Relaxed structures from a DFT study of randomly placed Si vacancies in IrSi (Pnma); 6.0 per 100 lattice sites, or 12% of the Si sites

They can include metastable forms, forms that only their symmetry keeps from distorting, and reference structures, such as a clean host or a free molecule. Many lattices were held, and may come from another functional. Learned potentials proposed many of the starting structures, and made any amorphous part.

A periodic cell (100 Ir and 88 Si atoms), relaxed in PBEsol with the lattice free:
188
Lattice="-5.6669 -2.9008 12.8384 -5.6695 11.757 0.038 -11.3007 -5.8806 -6.4247" pbc="T T T"
Si -15.119 2.371 -6.126
Ir -11.264 -5.184 -5.169
Ir -11.254 -2.301 -5.151
Ir -14.092 0.794 -4.56
Ir -14.126 6.554 -4.487
Ir -14.164 3.686 -4.358
Si -12.415 -0.851 -3.611
Si -18.094 5.192 -3.56
Si -12.381 2.222 -3.524
Si -12.391 5.133 -3.504
Si -12.36 8.05 -3.477
Si -15.989 0.869 -2.958
Si -10.373 -5.011 -2.932
Si -10.39 -2.32 -2.935
Si -10.249 0.709 -2.856
Si -16.059 3.61 -2.878
Si -10.267 3.683 -2.866
Si -10.18 6.663 -2.833
Ir -14.171 -0.724 -2.008
Ir -8.558 -3.63 -1.944
Ir -8.599 -0.806 -1.922
Ir -8.566 2.229 -1.92
Ir -8.541 5.125 -1.871
Ir -8.49 8.166 -1.941
Ir -14.194 -3.618 -1.844
Ir -14.173 2.165 -1.842
Ir -14.225 5.184 -1.847
Ir -11.378 -0.777 -1.328
Ir -5.75 -0.779 -1.258
Ir -11.372 2.182 -1.288
Ir -5.708 2.168 -1.268
Ir -17.027 5.185 -1.291
Ir -11.359 5.166 -1.287
Ir -5.684 5.152 -1.307
Ir -11.339 8.113 -1.278
Ir -11.343 -3.649 -1.189
Ir -16.948 2.212 -1.178
Si -7.422 0.719 -0.383
Si -7.381 6.694 -0.381
Si -13.093 -5.078 -0.303
Si -13.187 -2.096 -0.287
Si -13.181 0.602 -0.277
Si -18.718 3.681 -0.256
Si -13.111 3.687 -0.332
Si -13.097 6.745 -0.344
Si -1.972 0.534 -0.235
Si -9.39 8.367 0.247
Si -15.22 -3.561 0.347
Si -9.452 -3.5 0.273
Si -9.473 -0.784 0.275
Si -9.433 2.338 0.276
Si -9.435 5.145 0.318
Si -15.173 2.1 0.381
Si -3.874 5.041 0.393
Si -15.21 5.184 0.35
Ir -5.557 -2.149 1.248
Ir -5.567 6.677 1.233
Ir -11.303 -2.163 1.349
Ir -11.251 0.745 1.307
Ir -5.55 0.753 1.298
Ir -11.299 3.686 1.308
Ir -5.641 3.705 1.317
Ir -11.252 6.694 1.266
Ir -11.292 -5.158 1.368
Ir -16.937 -2.202 1.37
Ir -16.909 0.783 1.408
Ir -16.917 3.68 1.412
Ir -5.689 9.515 1.38
Ir -8.41 6.682 1.813
Ir -14.149 -5.156 1.925
Ir -8.465 0.762 1.866
Ir -2.731 3.544 1.872
Ir -19.793 3.625 1.938
Ir -14.115 3.674 1.884
Ir -14.132 6.713 1.877
Ir -14.1 -2.158 1.952
Ir -8.517 -2.131 1.995
Ir -14.062 0.709 1.965
Ir -2.747 0.853 1.967
Ir -8.509 3.704 1.98
Ir -8.432 9.574 1.973
Si -6.698 -0.7 2.785
Si -6.719 2.235 2.806
Si -12.353 5.223 2.813
Si -6.722 5.253 2.804
Si -12.383 8.197 2.796
Si -12.413 -3.657 2.888
Si -18.032 -0.679 2.931
Si -12.353 -0.711 2.911
Si -12.384 2.214 2.88
Si -18.096 2.177 2.994
Si -18.077 5.114 2.973
Si -4.552 -2.138 3.437
Si -10.252 0.781 3.544
Si -4.573 0.811 3.485
Si -10.268 3.728 3.535
Si -4.596 3.72 3.454
Si -10.209 6.701 3.467
Si -15.957 -5.266 3.61
Si -10.265 -5.194 3.558
Si -15.91 -2.167 3.569
Si -10.276 -2.206 3.58
Si -15.904 0.756 3.584
Si -15.904 3.683 3.611
Ir -14.12 5.159 4.422
Ir -8.53 -3.715 4.516
Ir -19.857 -0.583 4.526
Ir -8.525 5.238 4.535
Ir -14.212 -6.632 4.563
Ir -14.189 -3.695 4.571
Ir -14.133 -0.688 4.572
Ir -8.511 -0.674 4.551
Ir -2.871 -0.684 4.557
Ir -19.971 2.16 4.565
Ir -14.142 2.274 4.582
Ir -8.525 2.262 4.566
Ir -8.508 8.151 4.574
Ir -5.695 -0.687 5.041
Ir -5.695 5.209 5.017
Ir -11.39 8.135 5.001
Ir -17.047 -6.737 5.143
Ir -17.02 -3.651 5.104
Ir -11.356 -3.703 5.138
Ir -16.985 -0.725 5.126
Ir -11.323 -0.706 5.147
Ir -11.345 2.271 5.124
Ir -5.722 2.267 5.091
Ir -11.336 5.211 5.05
Ir -16.997 2.223 5.164
Ir -17.014 5.111 5.157
Si -13.083 -5.22 6.111
Si -13.088 -2.211 6.127
Si -7.454 -2.218 6.065
Si -18.786 -2.075 6.051
Si -7.422 0.776 6.12
Si -18.789 3.511 6.097
Si -7.39 3.771 6.116
Si -13.199 6.519 6.142
Si -7.388 6.669 6.14
Si -13.079 0.793 6.152
Si -13.148 3.839 6.166
Si -15.21 -6.677 6.723
Si -9.59 8.096 6.727
Si -9.558 -3.789 6.754
Si -15.247 -3.697 6.775
Si -3.924 -0.767 6.776
Si -15.213 -0.677 6.782
Si -9.535 -0.743 6.797
Si -20.897 2.119 6.766
Si -9.545 2.262 6.795
Si -15.185 2.353 6.825
Si -9.564 5.231 6.765
Ir -5.686 -2.262 7.645
Ir -11.335 6.667 7.633
Ir -16.954 -2.162 7.741
Ir -11.293 -5.101 7.784
Ir -11.296 -2.204 7.826
Ir -5.646 0.701 7.774
Ir -16.923 0.79 7.782
Ir -11.268 0.768 7.791
Ir -16.935 3.672 7.798
Ir -11.266 3.76 7.779
Ir -14.132 -5.177 8.322
Ir -8.468 -2.259 8.275
Ir -14.119 -2.2 8.311
Ir -8.451 0.762 8.332
Ir -8.482 6.672 8.338
Ir -14.076 0.764 8.357
Ir -8.467 3.745 8.356
Ir -14.038 3.788 8.356
Ir -14.083 6.615 8.361
Si -6.623 -0.911 9.345
Si -6.72 2.215 9.327
Si -12.402 -3.704 9.385
Si -12.355 -0.706 9.405
Si -12.366 2.288 9.365
Si -12.246 5.333 9.382
Si -12.15 8.035 9.445
Si -10.248 -5.079 9.962
Si -10.242 0.726 10.044
Si -10.236 -2.227 10.103
Si -10.224 3.832 10.104
Ir -8.485 -3.689 10.827
Ir -8.471 -0.79 10.864
Ir -8.504 2.154 11.007
Ir -11.38 5.322 11.583
Ir -11.481 7.998 11.685
Si -7.498 0.535 12.552

A periodic cell (100 Ir and 88 Si atoms), relaxed in PBEsol with the lattice free:
188
Lattice="11.3404 2.9262 6.441 0.0174 -11.7733 6.4444 5.6234 -5.8497 -12.8012" pbc="T T T"
Ir 8.481 -5.192 -10.813
Si 6.599 -8.252 -9.355
Si 6.625 -10.95 -9.265
Si 6.678 -5.194 -9.259
Ir 8.402 -6.679 -8.273
Ir 8.445 -9.529 -8.21
Ir 11.256 -3.633 -7.764
Ir 5.631 -12.474 -7.673
Ir 5.611 -6.702 -7.721
Ir 11.232 -6.632 -7.722
Ir 5.606 -3.676 -7.71
Ir 5.676 -9.58 -7.565
Ir 5.649 -15.411 -7.545
Si 9.542 -5.166 -6.768
Si 9.597 -10.998 -6.66
Si 9.561 -8.054 -6.65
Si 3.86 -5.194 -6.748
Si 7.535 -15.587 -6.053
Si 13.108 -6.618 -6.061
Si 13.135 -3.866 -6.097
Si 7.42 -3.682 -6.068
Si 7.477 -12.504 -5.991
Si 7.44 -9.554 -5.967
Si 7.426 -6.635 -6.046
Ir 11.345 -8.012 -5.096
Ir 11.33 -5.206 -5.148
Ir 5.649 -5.144 -5.083
Ir 5.658 -16.964 -5.024
Ir 5.675 -13.964 -5.019
Ir 5.674 -11.054 -5.019
Ir 11.412 -11.069 -5.005
Ir 5.654 -8.032 -5.021
Ir 8.518 -14.055 -4.5
Ir 8.585 -10.98 -4.475
Ir 8.543 -8.088 -4.476
Ir 2.825 -5.157 -4.501
Ir 8.505 -5.125 -4.542
Ir 14.159 -2.282 -4.482
Ir 2.83 -2.167 -4.529
Ir 8.517 -2.201 -4.506
Ir 14.202 -8.019 -4.396
Ir 14.135 -5.212 -4.411
Si 10.294 -15.371 -3.558
Si 4.58 -15.482 -3.499
Si 4.573 -12.507 -3.468
Si 4.601 -9.539 -3.482
Si 15.892 -9.495 -3.497
Si 10.39 -9.446 -3.479
Si 15.902 -3.878 -3.538
Si 10.284 -3.831 -3.512
Si 4.581 -3.669 -3.495
Si 4.557 -6.572 -3.443
Si 12.235 -5.543 -2.965
Si 12.388 -13.863 -2.913
Si 6.731 -13.961 -2.843
Si 6.753 -11.031 -2.832
Si 12.368 -11.044 -2.841
Si 6.735 -8.018 -2.812
Si 6.749 -5.12 -2.834
Si 12.353 -2.287 -2.821
Si 6.719 -2.194 -2.828
Ir 8.477 -9.54 -1.894
Ir 2.745 -3.685 -1.93
Ir 8.461 -3.667 -1.912
Ir 8.453 -15.407 -1.847
Ir 8.467 -12.502 -1.84
Ir 14.139 -12.514 -1.768
Ir 14.099 -9.597 -1.813
Ir 2.813 -9.503 -1.832
Ir 8.47 -6.581 -1.837
Ir 14.079 -6.637 -1.809
Ir 2.722 -6.542 -1.848
Ir 14.124 -3.741 -1.85
Ir 11.322 -3.815 -1.354
Ir 5.601 -12.494 -1.252
Ir 5.642 -9.537 -1.267
Ir 5.588 -6.588 -1.279
Ir 5.596 -3.648 -1.329
Ir 11.275 -0.755 -1.288
Ir 5.598 -0.73 -1.328
Ir 11.352 -12.515 -1.195
Ir 11.275 -9.553 -1.237
Ir 11.279 -6.678 -1.173
Si 3.846 -2.178 -0.401
Si 15.191 -14.065 -0.268
Si 3.847 -13.957 -0.274
Si 9.596 -13.952 -0.289
Si 3.877 -10.972 -0.258
Si 9.619 -11.034 -0.321
Si 15.232 -11.039 -0.282
Si 9.563 -8.064 -0.302
Si 15.21 -8.086 -0.297
Si 3.861 -7.929 -0.277
Si 15.214 -5.229 -0.295
Si 9.594 -5.069 -0.309
Si 7.457 -12.505 0.343
Si 7.433 -6.523 0.337
Si 1.876 -3.784 0.277
Si 13.051 -3.679 0.346
Si 7.536 -3.492 0.313
Si 1.801 -0.72 0.3
Si 13.111 -12.553 0.4
Si 13.088 -9.557 0.375
Si 7.456 -9.536 0.35
Si 13.064 -6.635 0.361
Si 1.745 -6.516 0.394
Si 7.527 -0.838 0.351
Si 13.046 -0.759 0.376
Ir 5.659 -2.198 1.163
Ir 5.713 -8.023 1.346
Ir 0.109 -2.268 1.254
Ir 5.68 -13.961 1.364
Ir 11.369 -14.043 1.395
Ir 5.718 -11.006 1.366
Ir 11.358 -11.043 1.441
Ir 11.351 -8.096 1.417
Ir 11.354 -5.09 1.415
Ir 5.739 -5.05 1.371
Ir 11.31 -2.217 1.412
Ir 2.891 -10.962 1.946
Ir 8.546 -11.027 1.903
Ir 8.533 -8.067 1.903
Ir 2.903 -8.025 1.936
Ir 14.166 -5.164 1.942
Ir 8.555 -5.044 1.918
Ir 2.889 -2.238 1.883
Ir 8.552 0.749 1.918
Ir 14.167 -11.039 1.971
Ir 14.168 -8.082 1.974
Ir 2.867 -5.097 2.033
Ir 8.455 -2.192 2.12
Si 4.629 -6.512 2.919
Si 4.705 -3.542 2.945
Si 4.672 -0.811 2.867
Si 10.283 -12.573 2.973
Si 4.602 -12.453 2.964
Si 4.637 -9.52 2.951
Si 10.256 -9.535 2.99
Si 10.242 -6.574 2.966
Si 10.187 -3.623 3.025
Si 10.213 -0.718 2.961
Si 0.973 -10.916 3.524
Si 0.989 -8.191 3.534
Si 6.725 0.633 3.507
Si 6.796 -11.026 3.635
Si 6.762 -8.055 3.592
Si 6.758 -5.016 3.584
Si 12.332 -2.187 3.61
Si 12.382 0.755 3.608
Si 12.373 -11.04 3.665
Si 12.345 -8.026 3.681
Si 12.364 -5.119 3.677
Ir 2.751 -12.433 4.534
Ir 2.789 -9.58 4.524
Ir 8.4 -6.574 4.472
Ir 8.468 -12.545 4.575
Ir 14.143 -12.534 4.594
Ir 8.457 -9.521 4.583
Ir 14.119 -9.526 4.615
Ir 2.794 -6.615 4.578
Ir 8.422 -0.725 4.59
Ir 8.418 -3.684 4.722
Ir 5.643 -9.524 5.114
Ir 5.634 -6.602 5.15
Ir 11.184 -6.574 5.146
Ir 5.628 -3.616 5.147
Ir 11.244 -0.722 5.149
Ir 11.266 2.267 5.076
Ir 11.267 -9.576 5.169
Ir 11.23 -3.625 5.169
Si 9.544 -11.043 6.122
Si 3.909 -8.169 6.111
Si 9.538 -2.152 6.197
Si 7.663 -6.563 6.687
Si 7.486 -9.461 6.793
Si 13.036 -6.558 6.802
Si 13.022 -9.477 6.853
Si 7.453 -3.7 6.92
Ir 5.758 -11.084 7.747
Ir 5.766 -8.039 7.697
Ir 11.359 -11.047 7.779
Ir 11.352 -7.987 7.805
Ir 11.377 -5.158 7.819
Ir 11.398 -2.136 7.759
Ir 8.604 -8.031 8.307
Ir 8.624 -5.166 8.386
Si 10.257 -9.462 9.333
Ir 8.418 -9.577 10.926

A periodic cell (100 Ir and 88 Si atoms), relaxed in PBEsol with the lattice free:
188
Lattice="5.6588 -8.7811 -6.4343 -11.3346 -8.7822 -0.0129 -5.6619 5.8312 -12.8376" pbc="T T T"
Si -9.536 -9.637 -18.911
Ir -5.665 -5.112 -17.96
Ir -11.265 -11.034 -17.898
Ir -5.658 -8.071 -17.948
Ir -8.511 -8.034 -17.388
Ir -2.79 -5.165 -17.368
Ir -2.789 -2.226 -17.35
Si -12.372 -9.557 -16.41
Si -6.775 -9.523 -16.416
Si -6.747 -6.572 -16.386
Si -1.084 -3.74 -16.359
Si -6.728 -3.568 -16.432
Si -4.594 -8.033 -15.782
Si -4.608 -5.155 -15.774
Si -10.357 -4.966 -15.801
Si -4.705 -2.094 -15.799
Si -10.236 -11.085 -15.727
Si -10.313 -8.027 -15.72
Ir -2.852 -6.621 -14.854
Ir -8.551 -12.531 -14.779
Ir -14.215 -6.541 -14.801
Ir -8.554 -9.504 -14.725
Ir -8.584 -6.556 -14.739
Ir -8.487 -3.654 -14.695
Ir -2.882 -3.714 -14.694
Ir -2.841 -0.76 -14.747
Ir -8.526 -0.722 -14.71
Ir -11.362 -9.582 -14.197
Ir -5.739 -9.505 -14.201
Ir -5.713 -6.573 -14.205
Ir -0.037 -6.633 -14.183
Ir -11.409 -6.489 -14.212
Ir -5.678 -3.665 -14.185
Ir -5.679 2.198 -14.214
Ir -0.049 -3.755 -14.123
Ir -11.296 -3.651 -14.051
Ir -5.655 -0.729 -14.082
Si -7.47 -11.106 -13.19
Si -13.129 -8.018 -13.243
Si -13.205 -4.982 -13.192
Si -13.186 -2.357 -13.167
Si -1.77 -2.25 -13.152
Si -7.438 -8.035 -13.146
Si -1.805 -7.968 -13.115
Si -1.852 -5.287 -13.111
Si -7.396 -5.134 -13.131
Si -7.401 -2.139 -13.146
Si -7.471 0.783 -13.149
Si -7.505 3.526 -13.125
Si -3.911 -9.396 -12.56
Si -9.461 -12.716 -12.547
Si -9.569 -9.531 -12.507
Si -9.588 -6.609 -12.529
Si -3.916 -3.772 -12.465
Si -3.879 -0.751 -12.527
Si -9.546 -0.637 -12.525
Si -3.918 2.276 -12.527
Si -9.524 -3.668 -12.449
Ir -11.368 -8.041 -11.666
Ir -5.643 -10.954 -11.562
Ir -5.653 -8.058 -11.588
Ir 0.075 -8.044 -11.502
Ir -11.293 -5.185 -11.516
Ir -5.619 -5.166 -11.467
Ir 0.043 -5.14 -11.503
Ir -11.282 -2.191 -11.512
Ir -5.576 -2.192 -11.52
Ir 0.053 -2.197 -11.516
Ir -5.593 0.706 -11.545
Ir -5.619 3.62 -11.489
Ir -8.462 -11.004 -10.957
Ir -2.822 -10.964 -10.991
Ir -8.512 -8.057 -10.97
Ir -2.851 -7.981 -10.984
Ir -14.084 -5.119 -10.969
Ir -8.426 -2.2 -10.97
Ir -2.771 -2.2 -10.954
Ir -2.807 0.723 -11.002
Ir -8.449 0.756 -10.977
Ir -8.421 -13.963 -10.894
Ir -8.452 -5.187 -10.91
Ir -2.799 -5.198 -10.896
Ir -14.085 -2.269 -10.936
Si -6.723 -12.536 -10.032
Si -6.691 -9.425 -9.966
Si -1.138 -9.427 -9.991
Si -1.078 -3.7 -9.981
Si -6.693 -3.616 -9.979
Si -6.712 2.08 -9.976
Si -12.372 -6.689 -9.922
Si -6.644 -6.716 -9.903
Si -1.079 -6.629 -9.942
Si -12.361 -3.714 -9.943
Si -0.981 -0.618 -9.942
Si -4.705 -14.043 -9.401
Si -10.302 -10.866 -9.288
Si -4.609 -10.853 -9.313
Si 1.082 -8.033 -9.325
Si -10.294 -5.269 -9.261
Si -4.595 -5.253 -9.268
Si 1.088 -5.178 -9.309
Si -10.233 -2.189 -9.308
Si -4.672 -2.068 -9.31
Si -4.666 0.656 -9.333
Si -4.552 3.568 -9.302
Ir -2.932 -12.46 -8.352
Ir -2.92 -9.425 -8.352
Ir -2.886 -0.689 -8.398
Ir -2.862 2.121 -8.369
Ir -8.55 -12.444 -8.334
Ir -8.548 -9.507 -8.35
Ir -2.924 -6.694 -8.341
Ir -8.525 -6.585 -8.319
Ir 2.845 -6.624 -8.256
Ir -8.507 -3.655 -8.329
Ir -2.886 -3.657 -8.307
Ir -8.52 -0.672 -8.297
Ir -5.721 -12.479 -7.81
Ir -0.053 -9.511 -7.787
Ir -11.428 -9.44 -7.771
Ir -0.057 -6.604 -7.758
Ir -0.063 -3.678 -7.777
Ir -11.357 -3.642 -7.787
Ir -5.709 -9.447 -7.728
Ir -11.419 -6.687 -7.737
Ir -5.712 -6.649 -7.693
Ir -5.681 -3.632 -7.734
Ir -5.631 -15.4 -7.647
Ir -5.666 -0.685 -7.585
Si -7.422 -13.921 -6.772
Si -1.791 -13.892 -6.769
Si -7.418 -10.919 -6.808
Si -1.794 -10.871 -6.827
Si -7.465 -8.075 -6.752
Si -1.805 -5.263 -6.801
Si -7.395 -5.153 -6.771
Si -7.427 -2.153 -6.763
Si -1.779 -2.073 -6.813
Si 3.947 -8.081 -6.719
Si -9.64 -9.441 -6.161
Si -3.799 -9.35 -6.158
Si -13.254 -6.569 -6.196
Si -9.573 -6.613 -6.153
Si -3.726 -0.406 -6.161
Si -3.93 -12.379 -6.133
Si 1.712 -9.569 -6.077
Si -3.834 -6.711 -6.129
Si 1.775 -6.616 -6.126
Si -9.599 -3.692 -6.104
Si -3.868 -3.643 -6.089
Si 1.733 -3.641 -6.106
Ir -5.6 -10.887 -5.171
Ir -11.301 -5.204 -5.154
Ir 0.053 -5.158 -5.196
Ir -5.641 -13.875 -5.101
Ir -5.634 -8.086 -5.136
Ir -11.333 -7.971 -5.135
Ir 0.032 -7.986 -5.128
Ir -5.616 -5.128 -5.08
Ir -5.617 -2.176 -5.064
Ir -0.001 -2.148 -5.122
Ir -8.469 -10.952 -4.639
Ir -2.821 -10.923 -4.556
Ir -8.466 -8.035 -4.586
Ir -2.781 -5.151 -4.601
Ir -2.794 -2.107 -4.597
Ir -2.82 -8.04 -4.454
Ir -8.453 -5.137 -4.542
Ir 2.874 -5.108 -4.536
Ir -2.745 0.815 -4.447
Si -6.732 -12.285 -3.606
Si -1.067 -3.735 -3.631
Si -6.718 -6.699 -3.544
Si -6.731 -3.651 -3.522
Si -1.074 -0.6 -3.527
Si 0.962 -5.205 -2.961
Si -4.65 -8.104 -2.905
Si -10.33 -7.996 -2.937
Si -4.575 -5.122 -2.879
Si -4.592 -2.195 -2.87
Si 1.056 -2.131 -2.939
Ir -8.52 -9.487 -2.096
Ir -2.808 -3.666 -2.029
Ir -8.517 -6.624 -1.905
Ir -2.863 -0.743 -1.871
Ir -5.725 -6.6 -1.301
Ir -5.72 -3.657 -1.342
Ir -0.031 -0.732 -1.329
